Relaxed structures: amorphous SiO2/HfO2 with an oxide layer of 50% C and 50% Ga

Each slab has the added oxide between SiO2 below and HfO2 above. Learned potentials melted, quenched and relaxed it. DFT then relaxed only its middle, for up to 12 steps.

A slab (C4Ga4Hf24O110Si24), relaxed in r2SCAN:
166
Lattice="10.5 0 0 0 10.5 0 0 0 30" pbc="T T F"
O 3.506 0.895 5.462
O 6.03 0.002 5.589
O 0.724 1.404 5.612
O 8.492 1.073 5.69
O 3.828 8.836 5.901
Si 4.524 10.298 6.125
Si 2.151 1.126 6.345
Si 7.138 0.727 6.535
Si 9.848 1.529 6.469
O 7.426 4.479 6.518
O 1.508 7.546 6.462
O 4.62 3.964 6.574
O 1.972 4.996 6.671
O 9.909 5.659 6.752
O 9.697 3.078 6.876
Si 2.565 8.672 6.945
O 6.497 2.115 7.105
Si 0.924 6.165 7.136
O 1.912 10.171 7.066
O 2.488 2.455 7.24
Si 6.124 3.7 7.177
Si 3.104 3.962 7.241
Si 8.919 4.444 7.224
O 7.571 10.186 7.718
O 4.598 0.019 7.763
O 9.974 0.565 7.782
O 3.237 8.404 8.419
Si 8.942 10.105 8.6
O 6.092 4.233 8.72
O 3.309 4.565 8.706
O 0.801 6.593 8.705
O 8.658 4.427 8.842
O 9.435 8.549 8.835
Si 4.135 9.627 9.048
Si 10.467 7.592 9.662
O 5.552 9.213 9.718
Si 7.337 4.164 9.752
O 8.747 0.313 10.036
O 3.29 10.392 10.202
Si 3.276 4.32 10.284
O 0.912 8.598 10.514
O 7.232 2.764 10.585
O 4.237 3.099 10.752
O 1.785 3.907 10.818
O 9.751 6.676 10.786
O 7.317 5.29 10.898
O 3.869 5.643 11.036
Si 5.938 8.942 11.264
O 5.734 7.378 11.445
O 7.472 9.246 11.63
Si 8.561 10.447 11.595
Si 3.399 10.349 11.832
Si 0.717 9.04 12.07
Si 7.128 2.489 12.19
Si 4.794 6.312 12.158
O 4.858 9.728 12.191
O 10.01 10.113 12.213
Si 4.087 2.686 12.326
Si 1.484 3.91 12.444
Si 10.082 6.443 12.367
O 7.956 1.151 12.483
O 3.297 1.304 12.473
Si 7.432 5.222 12.518
O 2.167 9.56 12.515
O 0.685 5.308 12.609
O 5.622 2.466 12.802
O 7.879 3.715 12.96
O 3.065 3.776 13.023
O 5.873 5.425 13.003
O 8.615 6.182 13.035
O 0.246 7.787 12.979
O 0.558 2.815 13.169
O 3.853 7.115 13.226
C 3.596 6.897 14.518
O 2.589 6.178 14.708
O 6.898 9.764 14.932
Hf 10.244 2.869 15.023
O 4.367 7.388 15.339
O 10.495 4.739 15.359
O 6.997 5.191 15.485
O 9.909 9.498 15.513
C 5.969 4.775 15.713
O 4.932 4.327 15.895
C 9.951 8.275 15.869
Ga 5.76 8.827 15.897
Ga 8.232 10.466 15.946
O 8.639 1.805 15.958
Ga 1.231 5.845 15.964
O 1.158 2.193 16.059
O 8.886 7.616 16.101
O 0.632 7.701 16.07
O 4.123 9.717 16.23
O 4.421 1.432 16.39
C 3.789 0.371 16.661
O 6.1 7.754 17.341
O 2.778 0.439 17.504
O 2.06 5.787 17.602
O 7.674 9.719 17.644
O 6.622 1.318 18.04
Hf 1.234 2.21 18.048
O 10.085 3.577 17.977
O 6.552 3.747 17.974
O 9.994 1.076 18.058
O 3.035 3.263 18.1
Hf 8.293 7.788 18.138
Hf 8.374 2.323 18.236
Hf 4.934 2.45 18.201
O 10.145 8.852 18.204
O 9.858 6.386 18.346
O 3.041 8.337 18.33
Hf 1.149 7.493 18.491
Ga 4.726 7.622 18.536
O 4.631 5.931 19.177
O 7.458 6.435 19.298
O 4.671 0.812 19.417
Hf 2.894 4.822 19.41
Hf 10.126 4.846 19.547
Hf 3.044 10.05 19.518
Hf 6.693 10.355 19.471
O 1.454 0.815 19.596
Hf 6.434 4.884 19.598
Hf 10.076 10.271 19.58
O 8.316 1.016 19.879
O 1.244 3.544 19.938
O 8.319 3.746 19.938
O 5.009 8.849 19.942
O 4.763 3.549 20.003
O 1.351 6.103 19.967
O 8.248 8.899 19.987
O 1.282 8.858 20.081
O 3.041 4.761 21.661
O 6.545 4.76 21.657
O 10.056 4.761 21.661
O 3.05 10.01 21.669
O 6.553 10.011 21.67
O 10.054 10.012 21.665
O 3.052 2.234 21.861
O 6.557 2.235 21.858
O 10.055 2.234 21.863
O 3.048 7.485 21.862
O 6.55 7.485 21.853
O 10.049 7.486 21.856
Hf 8.306 3.349 22.145
Hf 1.303 3.352 22.149
Hf 4.803 3.351 22.143
Hf 1.299 8.602 22.149
Hf 8.301 8.602 22.148
Hf 4.8 8.602 22.152
Hf 3.046 6.013 23.246
Hf 6.548 6.015 23.241
Hf 10.049 6.016 23.246
Hf 3.054 0.765 23.252
Hf 6.555 0.768 23.252
Hf 10.055 0.763 23.253
O 1.299 4.722 23.623
O 4.796 4.721 23.611
O 8.299 4.724 23.613
O 1.301 9.971 23.624
O 4.803 9.972 23.625
O 8.308 9.972 23.622
O 1.305 1.914 23.679
O 4.806 1.914 23.672
O 8.304 1.915 23.679
O 1.295 7.165 23.676
O 4.801 7.162 23.674
O 8.296 7.164 23.673

A slab (C4Ga4Hf24O110Si24), relaxed in r2SCAN:
166
Lattice="10.5 0 0 0 10.5 0 0 0 29" pbc="T T F"
O 4.682 3.587 5.048
O 3.889 1.062 5.132
O 5.248 6.187 5.125
O 7.399 4.626 5.16
O 4.439 8.883 5.222
O 2.062 2.992 5.485
Si 5.783 4.693 5.543
O 0.279 1.008 5.565
O 9.86 3.636 5.736
Si 3.622 2.554 5.771
O 8.658 9.953 5.821
O 9.553 6.292 5.894
Si 5.192 7.603 5.92
Si 4.602 10.347 5.929
O 6.201 0.14 6.097
Si 0.587 2.57 6.057
Si 8.778 4.847 6.06
O 6.732 8.081 6.197
O 0.325 8.695 6.332
Si 10.162 10.208 6.362
Si 7.301 9.563 6.6
Si 10.303 7.266 6.985
O 5.727 4.439 7.136
O 4.367 7.405 7.29
O 3.867 2.398 7.391
O 4.069 10.345 7.475
O 8.222 4.952 7.607
O 1.017 6.368 7.601
O 0.714 2.523 7.672
O 10.142 0.188 7.916
O 9.318 7.638 8.23
O 7.586 9.566 8.202
Si 6.739 4.906 8.293
Si 4.22 1.172 8.417
Si 10.347 1.604 8.683
Si 4.479 6.776 8.764
O 8.916 2.342 8.942
O 3.238 5.727 8.879
O 6.009 6.22 8.865
Si 1.686 6.121 9.054
O 5.673 1.234 9.188
Si 8.494 8.647 9.175
O 6.832 3.881 9.495
O 3.139 1.078 9.619
O 1.513 7.579 9.815
O 0.94 4.979 9.935
Si 8.13 3.153 10.107
O 4.334 7.693 10.076
O 9.752 9.222 10.078
O 0.427 1.342 10.154
O 7.494 8.045 10.288
Si 0.199 8.019 10.632
Si 6.138 1.203 10.777
O 9.052 4.235 10.846
O 9.733 6.737 10.763
O 7.402 2.148 11.137
Si 10.282 5.247 11.07
Si 3.428 0.762 11.195
O 6.705 10.278 11.239
O 3.749 9.716 11.422
O 4.783 1.577 11.609
Si 4.245 8.195 11.616
Si 7.098 8.785 11.674
Si 0.542 1.346 11.766
O 2.124 1.122 12.063
O 0.603 8.486 12.138
O 5.756 8.102 12.266
O 0.075 2.713 12.4
O 10.072 0.282 12.514
O 0.374 5.401 12.565
O 3.212 7.512 12.656
O 8.366 8.777 12.73
Si 9.892 9.271 13.021
Ga 0.701 3.919 13.514
O 2.551 3.748 13.806
Hf 2.014 8.323 14.053
O 3 10.025 14.188
O 0.068 8.924 14.44
C 3.058 4.446 14.747
O 4.32 4.64 14.801
O 4.822 0.478 14.933
C 3.564 0.277 15.075
O 10.25 3.898 15.116
O 2.302 4.982 15.644
O 6.838 2.809 15.723
O 7.646 5.166 15.759
O 2.579 7.651 15.764
Ga 8.581 3.395 15.859
O 2.853 0.76 15.999
O 7.354 0.2 16.209
O 9.237 1.491 16.195
Ga 5.758 1.324 16.311
Hf 5.595 4.374 16.401
C 8.505 0.487 16.598
Ga 0.738 4.356 16.625
C 7.464 6.16 16.61
O 6.274 6.536 16.707
O 4.517 2.698 16.843
O 8.424 6.576 17.354
O 9.406 3.802 17.508
O 9.079 10.303 17.54
O 1.474 2.904 17.619
Hf 2.888 6.933 17.582
O 4.252 5.286 17.698
O 4.928 0.384 17.818
Hf 3.171 1.501 17.986
O 1.309 5.484 17.957
O 1.321 0.451 18.077
Hf 10.278 1.777 18.22
O 6.525 3.964 18.359
O 4.262 8.04 18.515
O 1.601 8.001 18.584
O 8.307 1.901 18.905
O 6.949 8.688 19.206
Hf 8.314 7.161 19.341
O 3.401 3.09 19.385
Hf 8.433 3.89 19.407
Hf 4.998 9.596 19.382
Hf 1.66 4.22 19.472
Hf 4.897 4.648 19.454
Hf 1.126 9.557 19.503
Hf 8.216 10.306 19.512
O 9.626 8.605 19.552
O 10.413 3.163 19.74
O 3.129 0.139 19.814
O 9.592 5.671 19.888
O 10.131 0.527 19.992
O 3.088 5.649 20.006
O 6.682 5.823 20.006
O 6.45 0.517 20.08
O 1.305 4.467 21.612
O 4.804 4.467 21.612
O 8.299 4.468 21.615
O 1.314 9.717 21.608
O 4.816 9.716 21.613
O 8.31 9.719 21.609
O 1.307 1.746 21.802
O 4.808 1.745 21.809
O 8.307 1.749 21.806
O 1.308 6.995 21.806
O 4.811 6.996 21.808
O 8.309 6.996 21.807
Hf 3.057 0.632 22.092
Hf 6.558 0.632 22.095
Hf 10.057 0.634 22.088
Hf 3.058 5.883 22.093
Hf 6.557 5.881 22.096
Hf 10.057 5.883 22.095
Hf 1.305 3.218 23.195
Hf 4.804 3.22 23.198
Hf 8.305 3.219 23.199
Hf 1.311 8.47 23.194
Hf 4.813 8.469 23.199
Hf 8.311 8.47 23.196
O 3.052 2.074 23.618
O 6.556 2.072 23.623
O 10.057 2.071 23.619
O 3.053 4.517 23.57
O 6.548 4.514 23.573
O 10.05 4.514 23.569
O 3.06 7.326 23.618
O 6.562 7.322 23.624
O 10.062 7.323 23.622
O 3.062 9.768 23.57
O 6.564 9.765 23.571
O 10.06 9.765 23.561

A slab (C4Ga4Hf24O110Si24), relaxed in r2SCAN:
166
Lattice="10.5 0 0 0 10.5 0 0 0 30" pbc="T T F"
O 6.337 0.711 5.521
O 6.951 3.549 5.452
O 4.456 2.57 5.822
O 8.089 6.135 5.777
O 9.718 8.455 5.834
Si 6.037 2.273 5.963
O 7.079 8.586 6.004
O 1.895 8.942 5.986
O 0.237 0.528 6.129
Si 7.242 4.876 6.424
Si 8.378 7.651 6.369
Si 0.393 9.435 6.428
Si 6.135 9.835 6.443
O 2.039 2.406 6.459
O 3.613 6.975 6.513
O 4.548 9.423 6.493
O 5.799 5.492 6.818
Si 3.227 8.515 6.841
O 9.952 2.892 6.95
Si 0.662 1.818 7.035
Si 3.451 2.865 7.078
O 3.433 4.455 7.36
Si 4.321 5.8 7.384
O 6.229 2.314 7.561
O 8.01 4.345 7.769
O 6.647 10.227 7.94
O 8.595 7.397 7.957
O 0.296 9.447 8.041
Si 8.977 3.139 8.232
O 2.76 8.645 8.415
O 3.767 2.085 8.495
Si 6.831 1.205 8.561
O 0.946 1.65 8.646
O 8.358 1.677 8.664
O 4.397 6.359 8.88
Si 1.286 8.733 9.102
O 0.512 7.299 9.279
Si 9.374 7.417 9.358
O 9.811 3.377 9.624
O 5.892 1.187 9.875
Si 4.368 1.806 9.966
Si 0.632 2.475 10.007
O 9.07 8.815 10.151
O 8.84 6.181 10.252
O 1.671 3.643 10.423
Si 4.179 6.442 10.464
O 3.375 0.716 10.582
O 1.468 9.434 10.55
O 4.553 3.053 10.985
O 2.795 5.821 10.998
O 5.666 5.998 11.004
O 0.816 1.366 11.195
Si 2.024 0.247 11.339
O 4.288 7.893 11.277
O 6.854 8.478 11.377
Si 1.676 4.806 11.539
Si 8.441 8.776 11.648
Si 9.213 6.019 11.832
O 0.214 5.397 11.893
Si 5.755 7.42 11.863
O 6.652 2.129 12.445
O 9.176 7.551 12.437
O 8.388 10.187 12.413
Si 5.23 2.905 12.486
Ga 6.743 0.367 12.575
O 8.068 5.17 12.578
O 2.515 0.023 12.879
O 2.183 4.078 12.946
O 5.479 4.365 13.08
O 5.216 10.123 13.146
O 6.128 6.904 13.349
O 4.193 2.036 13.387
Si 6.699 5.355 13.488
Si 3.904 0.458 13.673
C 1.883 4.344 14.202
O 1.515 5.498 14.567
O 7.031 5.074 14.987
O 1.955 3.419 15.07
O 9.379 1.032 15.169
O 3.772 0.243 15.284
C 9.906 1.759 15.893
Ga 7.82 4.777 16.522
O 9.64 5.168 16.483
O 10.454 2.482 16.629
Hf 1.206 4.815 16.652
O 9.15 8.385 16.759
O 1.23 6.664 17.091
Hf 4.118 0.157 17.199
O 7.501 3.125 17.195
Ga 9.944 6.804 17.345
O 3.177 4.784 17.384
O 4.4 6.618 17.379
O 7.26 6.255 17.536
O 5.771 9.417 17.472
Ga 5.968 7.592 17.623
C 9.355 9.219 17.706
O 3.005 9.261 17.896
O 8.598 10.192 17.903
O 2.612 1.332 18.04
C 3.714 5.76 18.032
O 10.381 8.965 18.521
O 5.478 1.181 18.786
O 0.767 4.241 18.754
Hf 6.952 2.875 19.01
O 5.851 4.575 19.104
O 9.47 6.545 19.105
Hf 1.701 10.076 19.108
O 0.325 1.1 19.166
O 3.55 5.841 19.307
O 6.793 7.979 19.301
Hf 6.905 10.004 19.343
Hf 1.693 2.631 19.374
Hf 7.327 6.041 19.727
O 8.355 4.153 19.793
O 7.955 1.357 19.872
O 3.327 3.032 20.423
O 2.86 0.336 20.463
Hf 10.092 4.84 20.555
O 8.547 9.543 20.602
Hf 9.633 0.778 20.736
Hf 4.562 1.232 20.734
Hf 4.613 4.66 20.672
Hf 9.828 7.92 20.687
O 0.429 2.893 21.05
O 0.577 9.689 21.004
O 5.827 10.165 21.005
O 5.819 2.907 21.081
O 5.893 6.139 21.149
O 0.747 6.428 21.114
O 8.609 6.378 21.272
O 4.686 1.119 22.777
O 9.938 1.119 22.77
O 4.687 4.619 22.778
O 9.938 4.62 22.772
O 4.688 8.118 22.777
O 9.938 8.118 22.773
O 1.965 1.114 22.972
O 7.213 1.114 22.973
O 1.965 4.614 22.971
O 7.214 4.615 22.972
O 1.966 8.114 22.969
O 7.216 8.114 22.973
Hf 0.853 2.864 23.255
Hf 6.101 2.865 23.261
Hf 0.852 6.364 23.255
Hf 6.102 6.364 23.261
Hf 0.853 9.864 23.256
Hf 6.102 9.863 23.262
Hf 3.438 1.113 24.362
Hf 8.69 1.114 24.356
Hf 3.437 4.614 24.361
Hf 8.689 4.614 24.357
Hf 3.437 8.113 24.36
Hf 8.69 8.112 24.359
O 4.734 2.866 24.735
O 9.985 2.865 24.727
O 4.733 6.367 24.735
O 9.986 6.367 24.73
O 4.733 9.866 24.734
O 9.985 9.868 24.729
O 2.292 2.865 24.783
O 7.545 2.865 24.783
O 2.292 6.364 24.782
O 7.544 6.363 24.786
O 2.293 9.864 24.784
O 7.545 9.864 24.785

A slab (C4Ga4Hf24O110Si24), relaxed in r2SCAN:
166
Lattice="10.5 0 0 0 10.5 0 0 0 29" pbc="T T F"
O 7.549 8.555 5.019
O 9.002 6.321 5.2
O 10.416 8.448 5.156
O 5.518 10.246 5.363
O 6.22 2.295 5.55
Si 8.935 7.883 5.56
O 3.552 1.296 5.66
O 8.865 1.651 5.743
O 2.024 6.709 5.813
O 2.268 9.375 5.772
O 0.997 1.225 5.889
Si 5.123 1.172 6.041
O 8.237 4.099 6.01
O 0.493 4.634 5.958
Si 1.264 8.144 6.059
Si 6.49 9.203 6.098
Si 9.44 5.14 6.228
Si 2.34 0.419 6.294
Si 7.66 2.62 6.262
Si 10.136 1.412 6.714
Si 1.809 5.321 6.679
O 3.163 4.462 6.981
O 5.609 8.139 6.953
O 7.305 10.165 7.146
O 8.773 8.165 7.168
O 9.89 0.076 7.592
O 0.75 8.021 7.608
O 5.156 1.197 7.678
O 10.246 2.674 7.742
O 9.471 5.821 7.706
O 2.434 0.303 7.904
O 7.465 2.416 7.866
Si 8.641 9.618 7.87
O 1.423 5.681 8.232
O 5.323 3.706 8.379
Si 4.047 4.688 8.373
O 4.529 6.225 8.384
Si 0.167 6.698 8.405
Si 5.025 7.752 8.429
Si 6.013 2.256 8.575
O 3.753 8.69 8.846
Si 2.91 10.039 9.271
Si 10.464 2.536 9.379
O 8.413 9.397 9.429
O 6.172 7.936 9.512
O 1.557 2.591 9.684
O 3.344 4.468 9.791
O 10.343 7.125 9.867
O 10.002 1.079 10.022
O 6.328 1.811 10.094
O 9.813 3.836 10.145
O 1.56 9.93 10.212
O 3.884 0.404 10.27
Si 7.292 8.669 10.371
Si 2.415 3.543 10.684
Si 0.197 10.393 10.969
O 8.036 7.505 11.174
O 6.668 9.88 11.205
Si 9.638 7.425 11.282
Si 6.697 0.963 11.43
O 3.309 2.594 11.624
O 1.424 4.433 11.588
Si 10.304 4.462 11.605
O 10.094 8.99 11.569
Si 3.836 1.089 11.743
O 9.891 5.984 12.039
O 8.058 1.431 12.122
O 2.235 7.536 12.196
O 0.201 0.836 12.392
O 5.377 1.175 12.406
O 9.756 3.384 12.674
O 4.693 5.098 12.796
O 3.112 0.252 12.902
Si 9.391 1.829 12.963
C 5.662 4.567 13.151
C 2.586 7.274 13.277
O 6.651 4.046 13.469
O 7.566 8.398 13.786
Ga 1.565 0.467 13.915
O 2.939 7.009 14.345
O 9.24 1.62 14.522
Hf 4.884 0.558 14.63
O 5.626 9.16 14.584
O 1.429 2.086 14.717
C 6.823 8.582 14.733
O 0.926 9.515 14.719
O 4.246 2.492 14.844
O 10.219 6.604 15.042
C 9.769 5.571 15.248
O 9.293 4.506 15.4
O 3.198 0.21 15.677
O 6.367 0.928 15.835
Hf 10.289 2.435 16.05
O 7.188 8.238 15.963
Hf 2.947 2.427 16.237
Hf 1.609 9.576 16.549
O 1.239 3.755 16.578
O 0.994 1.094 17.065
O 2.252 7.861 17.182
O 4.193 1.547 17.613
O 5.399 6.358 17.644
Ga 6.421 7.813 17.573
Hf 6.144 0.741 17.739
O 9.325 2.634 17.759
O 10.404 9.095 17.777
O 10.321 5.883 17.917
O 3.447 4.085 17.961
O 5.387 9.351 17.973
Ga 0.913 7.384 18.337
Hf 1.303 4.382 18.503
O 7.856 0.308 18.765
O 6.375 2.436 18.779
O 7.894 7.707 18.812
O 2.289 10.035 18.79
Ga 1.177 0.996 18.93
Hf 4.205 5.86 19.071
O 2.168 6.083 19.124
O 2.056 2.539 19.269
Hf 9.134 9.375 19.291
Hf 4.193 2.622 19.351
Hf 8.285 2.605 19.424
O 7.749 4.481 19.424
Hf 8.973 5.943 19.455
Hf 4.018 9.451 19.478
O 10.215 0.639 19.919
O 10.329 4.248 19.943
O 4.894 0.668 19.959
O 4.995 4.308 20.025
O 4.732 7.654 19.96
O 10.329 7.67 19.951
O 3.758 2.457 21.594
O 9.01 2.46 21.584
O 3.759 5.953 21.593
O 9.011 5.952 21.583
O 3.763 9.453 21.592
O 9.014 9.452 21.583
O 1.038 2.448 21.785
O 6.285 2.452 21.789
O 1.038 5.948 21.788
O 6.287 5.951 21.789
O 1.04 9.449 21.782
O 6.288 9.451 21.784
Hf 5.175 0.701 22.077
Hf 10.428 0.697 22.068
Hf 5.173 4.202 22.079
Hf 10.425 4.199 22.071
Hf 5.176 7.702 22.077
Hf 10.428 7.697 22.068
Hf 2.509 2.447 23.178
Hf 7.763 2.451 23.171
Hf 2.51 5.947 23.178
Hf 7.764 5.949 23.172
Hf 2.51 9.447 23.175
Hf 7.764 9.45 23.169
O 3.806 0.701 23.549
O 9.058 0.703 23.538
O 9.056 4.204 23.545
O 3.806 7.7 23.549
O 9.058 7.7 23.54
O 1.363 0.696 23.599
O 6.619 0.7 23.599
O 1.363 4.196 23.601
O 3.804 4.202 23.552
O 6.616 4.201 23.602
O 1.363 7.699 23.599
O 6.617 7.702 23.6

A slab (C4Ga4Hf24O110Si24), relaxed in r2SCAN:
166
Lattice="10.5 0 0 0 10.5 0 0 0 29" pbc="T T F"
O 5.884 4.93 5.01
O 6.747 2.186 5.096
O 7.482 9.965 5.162
O 4.007 6.961 5.294
O 6.456 7.503 5.308
O 4.28 2.982 5.459
O 2.08 8.963 5.502
O 2.395 1.121 5.578
O 1.597 6.34 5.631
Si 5.82 3.424 5.665
O 1.711 3.65 5.662
Si 5.43 6.338 5.737
Si 7.099 0.85 5.962
Si 2.645 7.499 5.984
O 8.898 7.745 6.02
Si 7.484 8.54 5.974
Si 2.865 2.581 6.099
O 9.919 5.189 6.081
Si 1.023 4.974 6.273
Si 1.762 10.338 6.333
O 0.201 0.15 6.662
O 5.765 0.5 6.862
Si 9.241 6.435 6.911
O 8.332 1.097 6.982
O 6.34 3.605 7.206
O 5.428 6.012 7.352
O 7.07 8.876 7.522
O 7.943 5.783 7.602
O 2.886 7.628 7.588
O 3.097 2.569 7.698
Si 9.657 0.679 7.792
O 2.472 10.2 7.776
O 1.308 4.886 7.875
Si 6.574 5.019 7.989
O 10.321 6.966 8.032
Si 6.027 9.979 8.112
Si 3.154 8.936 8.51
O 10.076 2.051 8.587
O 4.735 9.194 8.64
Si 2.368 3.791 8.65
O 9.392 9.939 8.831
O 6.571 0.184 9.487
O 3.449 4.616 9.528
Si 10.158 6.269 9.51
O 9.781 4.672 9.59
O 6.458 5.205 9.584
Si 10.356 3.133 9.75
O 1.46 3.13 9.809
O 7.237 2.825 9.97
O 9.011 7.3 10.04
O 2.621 8.666 10
Si 9.296 8.922 10.123
O 1.024 6.558 10.316
Si 6.556 4.111 10.747
Si 1.447 8.028 10.9
O 0.223 9.066 10.861
O 9.724 2.53 11.118
Si 3.704 4.774 11.13
O 8.124 9.363 11.096
Si 6.915 10.403 11.06
Si 8.13 2.534 11.334
O 5.116 4.013 11.428
O 3.878 6.332 11.583
O 7.525 1.177 11.899
O 5.702 9.851 11.927
O 7.633 3.966 12.004
O 2.728 4.058 12.22
O 1.843 7.762 12.428
Si 3.277 7.166 12.878
O 10.09 5.306 13.333
O 4.101 8.451 13.282
Si 5.52 9.198 13.412
C 9.976 4.229 13.745
Ga 3.438 4.413 13.836
O 6.658 8.105 13.758
O 3.148 6.15 14.138
O 9.892 3.154 14.178
O 5.386 10.39 14.507
O 0.858 0.314 14.684
O 4.333 3.4 14.911
O 0.239 7.59 15.236
C 1.331 1.126 15.34
Ga 6.835 7.533 15.454
C 0.71 6.634 15.644
O 4.902 7.7 15.884
O 1.823 1.968 15.996
Ga 6.165 0.085 16.088
O 1.179 5.635 16.054
O 7.391 5.973 16.133
O 7.335 9.126 16.312
O 6.357 1.917 16.495
Ga 5.052 3.288 16.514
O 2.951 8.505 16.52
C 3.894 7.641 16.601
O 3.769 6.687 17.536
O 3.549 3.578 17.773
O 6.056 4.018 17.936
O 8.633 3.792 17.976
O 8.793 7.399 18.017
O 5.865 10.394 17.974
O 0.79 0.346 18.057
O 3.291 0.388 18.072
O 8.457 0.407 18.125
Hf 7.557 5.665 18.078
O 0.984 3.806 18.151
O 1.137 7.298 18.193
O 6.259 7.315 18.246
Hf 7.49 2.171 18.31
Hf 2.119 5.494 18.339
Hf 2.053 9.223 18.296
Hf 2.166 2.046 18.44
Hf 7.491 9.015 18.402
O 3.638 8.85 19.514
Hf 4.72 0.213 19.56
Hf 9.946 0.363 19.613
Hf 4.803 3.803 19.6
Hf 10 3.848 19.592
Hf 4.881 7.19 19.62
Hf 10.078 7.331 19.586
O 3.598 5.492 19.712
O 8.947 5.592 19.733
O 6.159 2.049 19.869
O 3.622 2.099 19.873
O 8.898 2.136 19.886
O 8.938 9.082 19.881
O 0.953 5.54 20.038
O 6.16 5.472 20.048
O 0.944 9.119 20.035
O 0.923 2.032 20.054
O 6.14 9.073 20.098
O 5.031 0.306 21.711
O 10.28 0.309 21.709
O 5.027 3.796 21.713
O 10.276 3.796 21.719
O 5.029 7.296 21.706
O 10.278 7.295 21.708
O 2.304 0.299 21.899
O 7.554 0.302 21.907
O 2.3 3.795 21.913
O 7.552 3.799 21.916
O 2.3 7.293 21.897
O 7.551 7.301 21.904
Hf 1.184 2.046 22.198
Hf 6.436 2.05 22.2
Hf 1.184 5.543 22.198
Hf 6.436 5.549 22.195
Hf 1.188 9.047 22.186
Hf 6.439 9.051 22.194
Hf 3.77 0.296 23.29
Hf 9.024 0.3 23.293
Hf 3.771 3.794 23.295
Hf 9.02 3.798 23.302
Hf 3.769 7.293 23.285
Hf 9.02 7.299 23.291
O 2.621 2.042 23.724
O 5.06 2.048 23.67
O 7.872 2.049 23.729
O 10.312 2.046 23.672
O 2.622 5.549 23.721
O 5.06 5.548 23.662
O 7.87 5.554 23.723
O 10.31 5.551 23.669
O 2.621 9.044 23.711
O 5.06 9.047 23.657
O 7.873 9.05 23.722
O 10.312 9.051 23.653
